Relaxed point defects in Ba2ZrTiO6 (Fm-3m)

Each is one defect in a periodic cell, named by the atoms that it adds and removes. Nearby atoms may have rearranged, and its site needn't be the most stable one. Unless it was free, the lattice is the bulk crystal's, which may come from another functional.

O in place of one Zr atom (Ba12O37Ti6Zr5, charge -6), loosely relaxed in r2SCAN:
60
Lattice="8.1907 4.0953 -4.0953 4.0953 -8.1907 -4.0953 -4.0953 -4.0953 -8.1907" pbc="T T T"
Ba 6.554 -6.604 -14.583
O 4.421 -2.547 -12.884
Ti 4.21 -4.251 -12.498
Zr 4.171 -8.176 -12.341
O 6.252 -8.203 -12.33
O 2.033 -8.127 -12.282
O 6.142 -4.326 -12.304
Zr 8.16 -4.128 -12.248
O 4.071 -6.195 -12.105
O 8.201 -6.145 -12.037
O 3.264 -0.856 -11.444
Ba 5.645 -1.791 -10.659
Ba 2.128 -10.131 -10.296
O 0.009 -8.155 -10.292
Ba 2.072 -6.15 -10.265
O 4.085 -4.035 -10.341
O 4.171 -8.264 -10.225
Ba 6.139 -6.153 -10.227
O 0.084 -4.162 -10.199
O 7.953 -4.091 -10.226
Ba 1.938 -2.147 -10.131
O 4.668 0.338 -9.743
O 9.736 -3.527 -8.498
O 7.605 -2.022 -8.402
O 4.025 -6.166 -8.323
O -1.821 -4.073 -8.338
Zr 4.104 -4.038 -8.278
Ti 8.028 -3.907 -8.293
O 2.1 -8.203 -8.25
Ti 4.109 -8.187 -8.164
O 0.034 -6.096 -8.164
O 8.238 -6.046 -8.177
O -0.017 -2.088 -8.178
O 4.21 -1.95 -8.179
O 6.08 -4.28 -8.107
Ti -0.054 -4.121 -8.149
O 2.024 -4.063 -8.124
Zr 8.13 -0.061 -8.134
Ti 4.289 0.119 -8.037
O 6.179 0.226 -7.614
O 4.101 -8.026 -6.385
Ba 2.126 -6.071 -6.234
O -0.067 -4.04 -6.172
O 8.171 -3.992 -6.226
O 8.409 -0.598 -6.176
Ba 6.048 -6.21 -6.072
O 4.084 -4.049 -6.116
Ba 6.109 -2.08 -6.118
Ba 2.07 -2.032 -6.123
O 3.944 -0.056 -6.087
Ba 6.395 2.467 -5.667
O 2.085 -4.113 -4.158
O 6.245 -0.029 -4.21
O 4.217 -5.901 -4.142
Ti 4.091 -4.121 -4.114
O 4.104 -2.05 -4.1
O 2.024 0.054 -4.063
Zr 4.161 0.078 -4.101
O 0.079 -2.003 -4.049
Ba 2.159 -1.99 -2.138

O in place of one Zr atom (Ba12O37Ti6Zr5, charge -1, atomic moments summing to 0.9 μB), loosely relaxed in r2SCAN:
60
Lattice="8.1907 4.0953 -4.0953 4.0953 -8.1907 -4.0953 -4.0953 -4.0953 -8.1907" pbc="T T T"
Ba 6.272 -6.267 -14.457
Zr 4.079 -8.301 -12.291
O 1.992 -8.122 -12.294
O 4.105 -6.104 -12.309
Ti 4.131 -4.304 -12.302
Zr 8.174 -4.097 -12.275
O 6.039 -4.044 -12.288
O 4.26 -1.756 -12.289
O 6.161 -8.222 -12.239
O 8.156 -6.162 -12.227
O 4.099 -4.008 -10.351
Ba 1.952 -10.294 -10.264
O 4.061 -8.182 -10.254
O -0.041 -8.142 -10.282
Ba 2.152 -1.936 -10.317
Ba 2.045 -6.197 -10.243
Ba 6.17 -6.182 -10.217
O 8.144 -4.065 -10.187
Ba 6.164 -2.055 -10.178
O -0.075 -4.095 -10.108
O 4.108 0.014 -9.965
O 4.065 -6.166 -8.273
O 2.053 -8.18 -8.249
Ti 4.088 -8.218 -8.21
O 8.131 -6.074 -8.153
O -0.025 -6.048 -8.183
O -3.671 -4.51 -8.199
O -2.33 -4.256 -8.189
Ti 0.203 -4.142 -8.178
O 1.993 -4.076 -8.199
Zr 4.151 -4.1 -8.193
O 6.148 -4.086 -8.188
Ti 8.226 -4.115 -8.168
O 10.023 -4.117 -8.183
O -0.119 -2.174 -8.189
O 8.156 -2.069 -8.161
Ti 4.113 -0.005 -8.175
Zr 8.186 -0.001 -8.189
O 4.086 -1.996 -8.134
O 6.098 0.024 -8.112
O 4.081 -8.188 -6.423
O -0.083 -4.107 -6.237
O 8.152 -4.093 -6.182
Ba 6.043 -6.221 -6.108
O 4.072 -4.069 -6.113
Ba 6.125 -2.058 -6.148
Ba 2.083 -2.028 -6.108
O 4.124 0.034 -6.124
Ba 6.19 2.134 -6.102
Ba 2.177 -6.285 -6.003
O 8.199 0.09 -6.044
O -0.021 -2 -4.181
O 2.004 0.004 -4.152
O 4.123 -5.916 -4.089
Ti 4.103 -4.128 -4.094
O 2.077 -4.042 -4.117
O 4.125 -2.025 -4.076
Zr 4.11 0.027 -4.081
O 6.266 0.115 -4.07
Ba 2.063 -2.058 -2.109

O in place of one Zr atom (Ba12O37Ti6Zr5, charge -3, atomic moments summing to 0.9 μB), loosely relaxed in r2SCAN:
60
Lattice="8.1907 4.0953 -4.0953 4.0953 -8.1907 -4.0953 -4.0953 -4.0953 -8.1907" pbc="T T T"
Ba 6.267 -6.264 -14.456
Zr 4.069 -8.23 -12.263
O 6.173 -8.151 -12.255
O 1.994 -8.125 -12.285
O 8.186 -6.164 -12.282
O 4.098 -6.069 -12.322
Ti 4.124 -4.234 -12.304
O 6.084 -4.179 -12.318
O 4.744 -2.037 -12.283
O 4.1 -4.027 -10.351
Ba 1.938 -10.346 -10.343
O -0.01 -8.12 -10.291
O 4.077 -8.13 -10.242
Ba 2.029 -6.129 -10.216
Ba 6.157 -6.141 -10.215
O 0.045 -4.066 -10.189
O 8.133 -4.061 -10.21
Ba 2.009 -1.986 -10.159
Ba 6.17 -1.975 -10.151
O 4.098 -0.025 -10.014
Zr -0.03 -8.172 -8.208
O 2.067 -8.18 -8.241
Ti 4.073 -8.197 -8.182
O 4.089 -6.167 -8.238
O 0.02 -6.092 -8.188
O 8.145 -6.067 -8.177
O -1.808 -4.052 -8.173
Ti -0.028 -4.129 -8.164
O 2.035 -4.066 -8.202
Zr 4.089 -4.092 -8.182
O 6.142 -4.056 -8.203
Ti 8.2 -4.107 -8.16
O 9.982 -4.041 -8.198
O 0.028 -2.066 -8.153
Ti 4.088 0.006 -8.226
O 4.084 -1.979 -8.124
O 8.154 -2.039 -8.127
O 6.109 0.034 -8.147
O 4.087 -8.21 -6.39
O 0.061 -4.115 -6.157
O 8.127 -4.088 -6.172
Ba 6.116 -2.044 -6.153
O 4.111 0.058 -6.157
Ba 6.108 2.135 -6.219
O 4.086 -4.059 -6.1
Ba 2.055 -2.033 -6.141
Ba 6.026 -6.261 -6.039
Ba 2.145 -6.247 -6.03
O 8.193 0.114 -6.049
O -0.018 -1.982 -4.194
O 4.093 -5.903 -4.092
Zr 0.019 -4.069 -4.072
Ti 4.095 -4.105 -4.091
O 2.093 -4.024 -4.07
O 4.111 -2.022 -4.109
O 2.009 0.014 -4.144
Zr 4.121 0.038 -4.111
O 6.235 -0.009 -4.104
O 7.528 2.207 -4.089
Ba 2.08 -1.951 -2.12

O in place of one Zr atom (Ba12O37Ti6Zr5, charge -5, atomic moments summing to 0.9 μB), loosely relaxed in r2SCAN:
60
Lattice="8.1907 4.0953 -4.0953 4.0953 -8.1907 -4.0953 -4.0953 -4.0953 -8.1907" pbc="T T T"
Ba 6.282 -6.242 -14.411
O 4.55 -2.544 -12.857
Ti 4.145 -4.195 -12.35
Zr 4.093 -8.18 -12.279
O 6.194 -8.17 -12.255
O 1.992 -8.123 -12.262
O 4.095 -6.154 -12.197
O 8.25 -6.146 -12.155
O 6.167 -4.345 -12.244
Zr 8.175 -4.1 -12.238
O 3.531 -1.301 -11.779
Ba 5.819 -1.828 -10.522
Ba 1.995 -10.264 -10.283
O -0.007 -8.113 -10.28
O 4.09 -4.034 -10.342
O 4.109 -8.228 -10.211
Ba 2.056 -6.133 -10.235
Ba 6.164 -6.132 -10.217
O 0.1 -4.085 -10.198
O 8.157 -4.106 -10.191
Ba 1.953 -1.996 -10.129
O 4.208 0.239 -9.92
O 7.939 -2.055 -8.364
O 2.105 -8.185 -8.253
O 4.057 -6.154 -8.299
O -1.812 -4.064 -8.273
Ti 4.082 -8.185 -8.171
O 0.041 -6.082 -8.155
O 8.225 -6.045 -8.161
O 6.118 -4.154 -8.163
Zr 4.099 -4.06 -8.231
O 2.029 -4.045 -8.177
Ti 8.144 -4.006 -8.222
O 9.906 -3.779 -8.216
O -0.016 -2.073 -8.166
O 4.125 -1.957 -8.175
Zr 8.153 -0.025 -8.16
Ti 4.156 0.09 -8.152
Ti -0.023 -4.091 -8.148
O 6.112 0.096 -8.054
O 4.089 -8.054 -6.382
O 0.006 -4.029 -6.192
O 8.117 -4.026 -6.178
Ba 6.112 -2.05 -6.169
O 8.232 -0.399 -6.169
Ba 2.103 -6.167 -6.076
O 4.08 -4.067 -6.109
Ba 2.062 -2.018 -6.128
O 4.061 0.033 -6.13
Ba 6.032 -6.225 -6.045
Ba 6.387 2.296 -5.854
O 6.255 0.009 -4.155
O 4.136 -5.894 -4.086
O 2.089 -4.067 -4.119
Ti 4.092 -4.11 -4.094
O 0.041 -1.987 -4.055
O 4.118 -2.022 -4.127
O 2.031 0.053 -4.101
Zr 4.156 0.07 -4.111
Ba 2.168 -1.932 -2.141

O in place of one Ti atom (Ba12O37Ti5Zr6, charge -2), loosely relaxed in r2SCAN:
60
Lattice="8.1907 4.0953 -4.0953 4.0953 -8.1907 -4.0953 -4.0953 -4.0953 -8.1907" pbc="T T T"
Ba 6.132 -6.139 -14.335
O 1.954 -8.211 -12.363
O 6.195 -8.202 -12.35
O 4.094 -6.053 -12.369
Zr 4.071 -8.228 -12.344
Ti 4.066 -4.111 -12.27
O 6.086 -4.071 -12.282
Zr 8.074 -4.135 -12.275
O 4.099 -2.102 -12.252
O 8.124 -6.201 -12.244
Zr 4.078 -0.024 -12.232
O 4.082 -8.177 -10.437
Ba 2.047 -10.249 -10.35
O 0.006 -8.17 -10.265
O 4.094 -4.065 -10.321
Ba 2.156 -6.249 -10.168
O 0.054 -4.14 -10.156
O 8.25 -4.082 -10.198
Ba 2.048 -2.061 -10.217
Ba 6.143 -2.056 -10.234
Ba 5.994 -6.307 -10.108
O 4.135 0.045 -10.114
O 2.084 -8.436 -8.363
O -0.033 -2.131 -8.282
O 0.09 -6.123 -8.172
O 8.225 -6.073 -8.194
O 4.032 -5.993 -8.181
Ti 8.181 -4.151 -8.201
Ti 0.021 -4.111 -8.196
Zr 4.074 -4.068 -8.172
O 6.216 -4.052 -8.224
O 10.176 -4.092 -8.154
O 1.977 -4.011 -8.174
O 8.21 -2.076 -8.217
O 4.085 -1.927 -8.191
Zr 8.178 -0.087 -8.202
Ti 4.087 0.01 -8.175
O 6.091 -0.013 -8.18
O -1.939 -4.151 -8.11
O 3.424 -8.851 -7.871
O 8.178 -4.052 -6.296
Ba 2.152 -6.21 -6.193
Ba 6.046 -6.247 -6.241
O 0.036 -4.074 -6.189
O 4.143 0.001 -6.193
O 4.06 -4.041 -6.063
Ba 6.127 -2.061 -6.148
Ba 1.969 -1.938 -6.093
O 8.206 0.065 -6.116
Ba 6.111 2.016 -6.101
O 4.223 -8.052 -5.928
O -0.209 -1.99 -4.275
Ti 4.094 -4.088 -4.096
O 2.075 -3.993 -4.085
O 4.184 -2.118 -4.064
Zr 4.109 -0.055 -4.067
O 2.188 -0.047 -4.089
O 6.265 0.026 -4.116
O 4.041 -6.03 -4.016
Ba 1.973 -1.95 -2.093

O in place of one Ti atom (Ba12O37Ti5Zr6, charge -4), loosely relaxed in r2SCAN:
60
Lattice="8.1907 4.0953 -4.0953 4.0953 -8.1907 -4.0953 -4.0953 -4.0953 -8.1907" pbc="T T T"
Ba 6.163 -6.156 -14.318
O 1.99 -8.23 -12.37
Zr 4.105 -8.26 -12.327
O 6.206 -8.249 -12.326
O 8.067 -6.26 -12.272
O 4.123 -6.1 -12.343
Ti 4.151 -4.118 -12.289
O 6.087 -4.143 -12.273
Zr 8.173 -4.111 -12.278
O 4.166 -2.123 -12.252
O 4.057 -8.193 -10.402
Ba 2.172 -10.26 -10.292
O 0.044 -8.193 -10.284
Ba 2.195 -6.167 -10.317
O 4.113 -4.076 -10.304
O 0.08 -4.108 -10.184
O 8.231 -4.106 -10.191
Ba 2.067 -2.067 -10.223
Ba 6.152 -2.071 -10.231
Ba 6.037 -6.279 -10.123
O 4.146 -0.017 -10.123
O 2.005 -8.828 -8.218
O 1.875 -7.391 -8.157
O 8.258 -6.09 -8.21
O -0.249 -6.044 -8.229
O 4.252 -5.985 -8.169
Ti 0.01 -4.179 -8.216
Zr -4.059 -4.097 -8.164
O 1.983 -4.146 -8.19
Zr 4.068 -4.089 -8.161
Ti 8.2 -4.113 -8.196
O -1.972 -4.023 -8.176
O 6.246 -4.014 -8.209
O 8.275 -2.165 -8.195
O 0.031 -2.144 -8.236
O 4.1 -1.957 -8.185
Ti 4.108 0.015 -8.175
O 6.109 -0.046 -8.185
O 10.211 -4.117 -8.099
Ba 6.055 -6.269 -6.255
O 8.179 -4.118 -6.264
O 0.038 -4.172 -6.218
Ba 6.162 -2.075 -6.156
O 4.175 -0.026 -6.204
O 4.082 -4.039 -6.056
O 8.23 -0.039 -6.075
Ba 6.27 2.064 -6.105
O 4.068 -8.193 -5.99
Ba 2.177 -6.135 -6.033
Ba 1.949 -1.951 -6.039
Zr 0.018 -4.115 -4.102
O 2.167 -4.124 -4.058
Ti 4.131 -4.088 -4.065
O 0.095 -2.215 -4.116
O 4.203 -2.122 -4.067
O 2.237 -0.032 -4.11
Zr 4.166 -0.003 -4.099
O 6.303 0.006 -4.106
O 4.12 -6.072 -4.029
Ba 1.956 -1.934 -2.172

O in place of one Ti atom (Ba12O37Ti5Zr6, charge -1, atomic moments summing to 0.9 μB), loosely relaxed in r2SCAN:
60
Lattice="8.1907 4.0953 -4.0953 4.0953 -8.1907 -4.0953 -4.0953 -4.0953 -8.1907" pbc="T T T"
Ba 6.137 -6.158 -14.334
O 1.951 -8.22 -12.369
Zr 4.069 -8.218 -12.358
O 4.092 -6.062 -12.355
O 6.2 -8.175 -12.327
O 8.188 -6.179 -12.26
Ti 4.042 -4.108 -12.263
O 6.096 -4.091 -12.278
Zr 8.049 -4.124 -12.274
O 4.106 -2.121 -12.228
Zr 4.076 -0.019 -12.243
O 4.037 -8.222 -10.424
Ba 2.021 -10.264 -10.329
O 0.05 -8.19 -10.257
O 4.095 -4.078 -10.316
Ba 2.119 -6.211 -10.187
O 0.052 -4.138 -10.156
O 8.255 -4.096 -10.199
Ba 2.047 -2.051 -10.221
Ba 6.132 -2.044 -10.231
Ba 5.998 -6.299 -10.119
O 4.12 0.027 -10.121
O -0.029 -2.131 -8.284
O 3.618 -8.667 -8.177
O 2.245 -8.42 -8.186
O 0.08 -6.12 -8.159
O 8.209 -6.085 -8.193
O 4.028 -6.011 -8.176
Ti 8.176 -4.183 -8.2
O -1.966 -4.126 -8.153
Ti 0.025 -4.091 -8.208
Zr 4.084 -4.079 -8.18
O 6.216 -4.055 -8.232
O 1.97 -4.018 -8.173
O 8.21 -2.078 -8.217
O 4.093 -1.915 -8.18
Zr 8.184 -0.124 -8.199
Ti 4.087 0.01 -8.167
O 6.108 0.027 -8.185
O 10.158 -4.095 -8.13
Ba 6.024 -6.271 -6.254
O 8.155 -4.076 -6.29
Ba 2.124 -6.193 -6.185
O 0.012 -4.026 -6.177
Ba 6.125 -2.065 -6.151
O 4.135 0.004 -6.195
O 4.059 -4.045 -6.062
Ba 1.994 -1.971 -6.113
O 8.205 0.07 -6.113
Ba 6.112 2.018 -6.072
O 4.068 -8.212 -5.989
O 4.053 -6.055 -4.061
Ti 4.107 -4.084 -4.113
O 2.074 -3.999 -4.074
O 4.174 -2.129 -4.07
O -0.224 -1.837 -4.098
O 2.161 -0.068 -4.089
Zr 4.089 -0.054 -4.073
O 6.261 0.004 -4.099
Ba 2.001 -1.972 -2.081

O in place of one Ti atom (Ba12O37Ti5Zr6, charge -3, atomic moments summing to 0.9 μB), loosely relaxed in r2SCAN:
60
Lattice="8.1907 4.0953 -4.0953 4.0953 -8.1907 -4.0953 -4.0953 -4.0953 -8.1907" pbc="T T T"
Ba 6.156 -6.161 -14.333
O 1.985 -8.211 -12.377
Zr 4.094 -8.235 -12.315
O 6.216 -8.206 -12.322
O 8.132 -6.207 -12.262
O 4.129 -6.086 -12.331
Ti 4.112 -4.112 -12.283
O 6.109 -4.109 -12.278
Zr 8.098 -4.11 -12.278
O 4.144 -2.131 -12.245
O 4.047 -8.203 -10.393
Ba 2.138 -10.293 -10.335
O 0.083 -8.196 -10.267
Ba 2.154 -6.143 -10.307
O 4.118 -4.075 -10.309
O 0.078 -4.118 -10.176
O 8.271 -4.105 -10.216
Ba 2.065 -2.054 -10.22
Ba 6.155 -2.057 -10.221
Ba 6.018 -6.285 -10.119
O 4.142 0.003 -10.112
O 0.007 -2.144 -8.252
O 2.16 -8.869 -8.229
O 2.11 -7.534 -8.159
O -0.068 -6.091 -8.214
O 8.25 -6.091 -8.207
O 4.143 -5.999 -8.168
Zr -4.076 -4.102 -8.181
O -1.954 -4.11 -8.178
Ti 0.028 -4.137 -8.216
O 1.982 -4.086 -8.186
Zr 4.08 -4.076 -8.168
O 6.231 -4.064 -8.227
Ti 8.202 -4.119 -8.193
O 8.236 -2.17 -8.202
O 4.097 -1.938 -8.182
Ti 4.104 0.006 -8.175
O 6.102 -0.039 -8.179
Zr 8.198 -0.02 -8.19
O 10.196 -4.113 -8.104
O 8.174 -4.118 -6.275
Ba 6.034 -6.269 -6.249
O 0.035 -4.155 -6.218
Ba 6.156 -2.069 -6.163
O 4.16 -0.012 -6.199
O 4.081 -4.037 -6.059
O 8.236 -0.037 -6.067
Ba 6.23 2.027 -6.077
O 4.058 -8.197 -6.003
Ba 2.137 -6.11 -6.044
Ba 1.942 -1.942 -6.042
Ti 4.128 -4.084 -4.079
O 0.048 -2.194 -4.106
O 4.176 -2.126 -4.067
O 2.209 -0.014 -4.099
Zr 4.138 -0.011 -4.097
O 6.3 -0.005 -4.103
O 4.123 -6.071 -4.042
O 2.159 -4.117 -4.047
Ba 1.944 -1.928 -2.164

Ba in place of one O atom (Ba13O35Ti6Zr6, charge +4), loosely relaxed in r2SCAN:
60
Lattice="8.1907 4.0953 -4.0953 4.0953 -8.1907 -4.0953 -4.0953 -4.0953 -8.1907" pbc="T T T"
Ba 6.082 -6.058 -14.288
O 2.014 -8.169 -12.277
O 6.214 -8.233 -12.327
Zr 4.129 -8.134 -12.291
O 8.113 -6.185 -12.313
O 4.187 -6.041 -12.291
Ti 4.084 -4.022 -12.268
O 6.081 -3.731 -12.323
O 3.93 -2.038 -12.272
O -0.024 -8.212 -10.334
Ba 2.086 -6.173 -10.269
O 4.129 -4.109 -10.267
O 4.212 -0.039 -10.297
Ba 2.019 -10.159 -10.165
O 4.112 -8.17 -10.167
Ba 6.155 -6.17 -10.245
O 8.117 -4.116 -10.163
Ba 2.119 -2.018 -10.238
O -0.091 -4.104 -10.062
Ba 6.074 -2.293 -9.759
Ba -1.994 -5.021 -8.254
Zr 8.118 -0.07 -8.254
Zr -0.018 -8.152 -8.173
O 2.123 -8.24 -8.15
Ti 4.092 -8.212 -8.22
O 0.206 -6.06 -8.224
Zr 11.854 -3.964 -8.195
Ti 0.411 -3.914 -8.194
O 10 -3.927 -8.185
O -0.058 -2.125 -8.17
O 8.075 -2.12 -8.15
Ti 4.095 0.023 -8.165
O 6.045 0.029 -8.2
O 4.052 -6.231 -8.14
O 8.237 -6.089 -8.143
Zr 4.167 -4.182 -8.127
O 6.198 -4.216 -8.087
Ti 8.109 -4.17 -8.13
O 2.14 -3.945 -8.15
O 4.114 -1.998 -8.117
O -0.194 -4.162 -6.357
Ba 1.99 -6.146 -6.177
Ba 6.149 -6.13 -6.177
O 8.183 -4.117 -6.176
O 4.099 0.037 -6.188
Ba 6.129 2.012 -6.19
O 4.224 -8.253 -6.09
O 4.129 -4.144 -6.069
Ba 2.132 -1.968 -6.142
Ba 6.158 -2.008 -6.063
O 8.175 0.015 -6.125
O 2.059 -4.228 -4.241
O -0.012 -2.02 -4.187
O 4.247 -6.134 -4.111
Ti 4.202 -4.14 -4.135
O 4.121 -2.12 -4.138
O 2.011 -0.004 -4.096
Zr 4.12 0.01 -4.082
O 6.208 -0.012 -4.04
Ba 2.028 -2.339 -2.605

Ba in place of one Zr atom (Ba13O36Ti6Zr5, charge -2), loosely relaxed in r2SCAN:
60
Lattice="8.1907 4.0953 -4.0953 4.0953 -8.1907 -4.0953 -4.0953 -4.0953 -8.1907" pbc="T T T"
Ba 6.148 -6.141 -14.333
Zr 4.092 -8.217 -12.304
O 1.995 -8.124 -12.267
O 4.136 -6.157 -12.305
Ti 4.095 -4.182 -12.286
O 6.115 -4.185 -12.294
Zr 8.188 -4.103 -12.285
O 4.156 -2.395 -12.341
Ba 4.085 -0.026 -12.277
O 6.2 -8.177 -12.237
O 8.222 -6.173 -12.191
O -0.038 -8.11 -10.269
O 4.093 -4.137 -10.292
Ba 2.043 -10.24 -10.236
O 4.068 -8.213 -10.244
Ba 2.054 -6.159 -10.244
Ba 6.135 -6.157 -10.245
O 0.1 -4.083 -10.187
O 8.125 -4.074 -10.191
Ba 2.058 -2.051 -10.228
Ba 6.139 -2.05 -10.237
O 4.149 0.051 -9.898
O 2.08 -8.211 -8.272
Ti 4.092 -8.197 -8.264
O 4.089 -6.192 -8.245
O 0.067 -6.097 -8.162
O 8.117 -6.087 -8.175
Ti 0.073 -4.111 -8.176
O 2.05 -4.085 -8.192
Zr 4.092 -4.1 -8.189
O 6.134 -4.093 -8.195
Ti 8.108 -4.091 -8.199
O -1.715 -4.039 -8.225
O 0.104 -2.097 -8.206
O 8.089 -2.087 -8.222
Zr 8.186 -0.007 -8.184
O 9.896 -4.053 -8.147
O 4.101 -1.993 -8.148
Ti 4.096 0 -8.109
O 6.111 0.03 -8.1
O 4.051 -8.197 -6.474
O 0.069 -4.118 -6.186
O 8.085 -4.116 -6.191
Ba 2.049 -6.15 -6.133
Ba 6.121 -6.149 -6.134
O 4.09 -4.048 -6.091
Ba 2.054 -2.04 -6.134
Ba 6.135 -2.039 -6.135
O 8.226 -0.098 -6.112
O 4.126 0.022 -6.129
Ba 6.147 2.041 -6.15
O -0.021 -2.015 -4.167
O 4.096 -5.818 -4.073
O 2.082 -4.031 -4.079
Ti 4.09 -4.028 -4.089
O 4.062 -2.04 -4.074
O 6.201 -0.054 -4.109
O 1.995 -0.009 -4.141
Zr 4.096 0.018 -4.071
Ba 2.043 -2.059 -2.045

Zr in place of one O atom (Ba12O35Ti6Zr7, charge +2), loosely relaxed in r2SCAN:
60
Lattice="8.1907 4.0953 -4.0953 4.0953 -8.1907 -4.0953 -4.0953 -4.0953 -8.1907" pbc="T T T"
Ba 6.115 -6.083 -14.331
O 2.007 -8.158 -12.306
Zr 4.103 -8.121 -12.314
O 8.168 -6.175 -12.268
O 4.147 -6.012 -12.285
Ti 4.132 -4.011 -12.281
O 6.127 -3.855 -12.297
O 6.198 -8.164 -12.228
O 4.207 -2.011 -12.195
O 0.013 -8.149 -10.307
O 4.155 -4.067 -10.276
Ba 2.037 -10.199 -10.212
O 4.039 -8.131 -10.18
Ba 2.027 -6.113 -10.235
Ba 6.14 -6.108 -10.229
Ba 2.076 -2 -10.227
O 8.164 -4.152 -10.128
O 4.062 0.037 -10.122
O -0.495 -4.356 -9.941
Ba 6.064 -2.106 -9.929
Zr -1.806 -5.574 -8.66
Ti 4.085 -8.159 -8.271
O 2.03 -4.134 -8.265
Zr 0.02 -8.174 -8.187
O 4.105 -6.222 -8.151
Zr 4.09 -4.12 -8.176
Ti 8.155 -4.12 -8.178
O 10.147 -4.127 -8.177
O 8.142 -2.112 -8.179
O -0.006 -2.047 -8.194
Zr 8.095 -0.062 -8.224
O 6.053 -0.002 -8.167
Ti 4.063 0.057 -8.192
O 2.128 -8.174 -8.11
O 8.173 -6.108 -8.063
O 6.201 -4.109 -8.14
Zr 12.152 -3.99 -8.137
O 4.077 -1.981 -8.134
Ti 0.118 -3.945 -8.042
O 0.076 -6.094 -7.936
Ba 6.146 -6.147 -6.162
O -0.069 -4.023 -6.164
O 8.22 -4.047 -6.177
Ba 2.08 -2.005 -6.244
O 4.128 0.061 -6.151
O 4.352 -8.288 -6.071
Ba 2.052 -6.15 -6.13
O 4.121 -4.122 -6.09
Ba 6.14 -2.027 -6.102
O 8.164 0.045 -6.08
Ba 6.174 2.076 -6.141
O 2.093 -4.248 -4.243
Ti 4.198 -4.129 -4.153
O 4.155 -2.099 -4.176
O -0.111 -1.995 -4.191
O 1.993 -0.017 -4.219
O 4.193 -6.07 -4.074
Zr 4.098 0.032 -4.147
O 6.188 0.069 -3.974
Ba 1.97 -2.291 -2.87

Zr in place of one O atom (Ba12O35Ti6Zr7, charge +4), loosely relaxed in r2SCAN:
60
Lattice="8.1907 4.0953 -4.0953 4.0953 -8.1907 -4.0953 -4.0953 -4.0953 -8.1907" pbc="T T T"
Ba 6.049 -6.073 -14.384
Zr 4.101 -8.029 -12.394
O 3.667 -10.01 -12.264
O 6.157 -8.26 -12.312
O 1.912 -8.053 -12.292
O 8.109 -6.307 -12.293
O 4.055 -6.014 -12.322
Zr 8.135 -4.26 -12.283
O 6.029 -4.088 -12.325
O 4.004 -2.107 -12.266
Ti 4.07 -4.06 -12.226
O -0.079 -8.285 -10.329
O 4.088 -4.131 -10.295
Ba 2.107 -2.009 -10.347
Ba 1.961 -10.16 -10.194
O 4.072 -8.116 -10.224
Ba 6.133 -6.166 -10.239
Ba 1.994 -6.127 -10.237
O 8.096 -4.173 -10.211
O 4.154 -0.036 -10.208
Ba 5.998 -2.236 -10.041
O -0.008 -3.997 -9.938
Ti 4.066 -8.196 -8.432
Zr -1.123 -4.879 -8.361
O 10.12 -4.109 -8.375
O 0.111 -6.342 -8.289
O 8.121 -2.121 -8.315
O 8.166 -6.092 -8.152
O 2.16 -4.241 -8.159
O 6.211 -4.115 -8.217
Ti 8.144 -4.111 -8.247
O 4.054 -2.032 -8.186
O 6 -0.035 -8.229
Zr 8.081 -0.048 -8.248
O 2.139 -8.294 -8.09
O 4.089 -6.296 -8.061
Zr 4.151 -4.153 -8.125
Zr 12.062 -4.035 -8.051
Ti 0.611 -3.291 -8.121
Ti 4.052 -0.053 -8.138
O -0.314 -4.094 -6.532
O 8.224 -4.033 -6.259
Ba 1.947 -6.129 -6.201
Ba 6.131 -6.015 -6.203
O 8.103 -0.023 -6.204
Ba 6.077 1.946 -6.15
O 4.109 -4.055 -6.078
Ba 6.103 -1.995 -6.108
O 4.053 -0.019 -6.15
Ba 2.18 -1.98 -6.006
O 1.974 -4.132 -4.266
O -0.04 -1.999 -4.163
O 4.038 -6.088 -4.134
Ti 4.139 -4.117 -4.106
O 4.001 -2.075 -4.022
O 1.926 -0.039 -4.04
Zr 4.055 0.012 -4.03
O 6.132 -0.001 -4.033
Ba 1.891 -2.366 -2.335
O 1.315 -0.067 -1.091

Zr in place of one O atom (Ba12O35Ti6Zr7, charge +6), loosely relaxed in r2SCAN:
60
Lattice="8.1907 4.0953 -4.0953 4.0953 -8.1907 -4.0953 -4.0953 -4.0953 -8.1907" pbc="T T T"
Zr 8.04 -7.996 -16.149
Ba 6.14 -6.031 -14.25
O 2.045 -8.218 -12.299
Zr 4.164 -8.193 -12.341
O 4.126 -6.049 -12.289
O 6.215 -8.162 -12.211
O 8.175 -6.13 -12.22
O 6.098 -3.863 -12.243
Ti 4.026 -4.203 -12.094
O 4.159 -2.037 -11.758
O 0.012 -8.166 -10.33
Ba 2.045 -10.177 -10.166
O 4.067 -8.1 -10.197
Ba 2.036 -6.174 -10.228
Ba 6.201 -6.097 -10.22
O 4.098 -4.236 -10.202
O -0.045 -4.079 -10.19
Ba 2.081 -2.008 -10.164
O 8.19 -4.017 -10.13
O 4.042 0.149 -10.055
Ba 6.137 -2.113 -9.753
Zr -2.323 -5.922 -8.544
Ti 4.149 -8.175 -8.401
Ti 0.076 -4.019 -8.393
O -0.186 -6.038 -8.226
O 8.267 -6.031 -8.178
Ti 8.194 -4.102 -8.158
O 10.197 -4.043 -8.193
O 6.126 0.058 -8.21
Zr 0.081 -8.194 -8.143
O 2.156 -8.15 -8.103
Zr 4.103 -4.172 -8.104
O 6.211 -4.148 -8.092
O 0.016 -2.149 -8.079
O 4.085 -2.013 -8.142
O 8.186 -2.035 -8.108
Ti 4.104 0.072 -8.142
O 4.108 -6.275 -8.015
O 1.907 -4.174 -8.047
Zr 8.163 0.023 -7.897
O -1.83 -4.164 -7.666
Ba 2.147 -2.007 -6.265
Ba 6.163 -6.197 -6.171
O 8.253 -4.096 -6.173
O 4.204 0.079 -6.206
Ba 2.027 -6.144 -6.085
O 4.148 -4.104 -6.061
Ba 6.166 -2.067 -6.11
Ba 6.23 2.164 -6.108
O 8.321 0.257 -5.954
O 1.966 -4.125 -4.345
Ti 4.299 -4.136 -4.158
O 0.009 -1.969 -4.219
O 4.309 -2.047 -4.234
O 2.047 0.054 -4.209
Zr 4.198 0.115 -4.215
O 4.143 -6.046 -4.149
O 6.276 0.095 -4.038
Ba 2.305 -2.149 -2.925
O 0.623 -0.531 -1.567
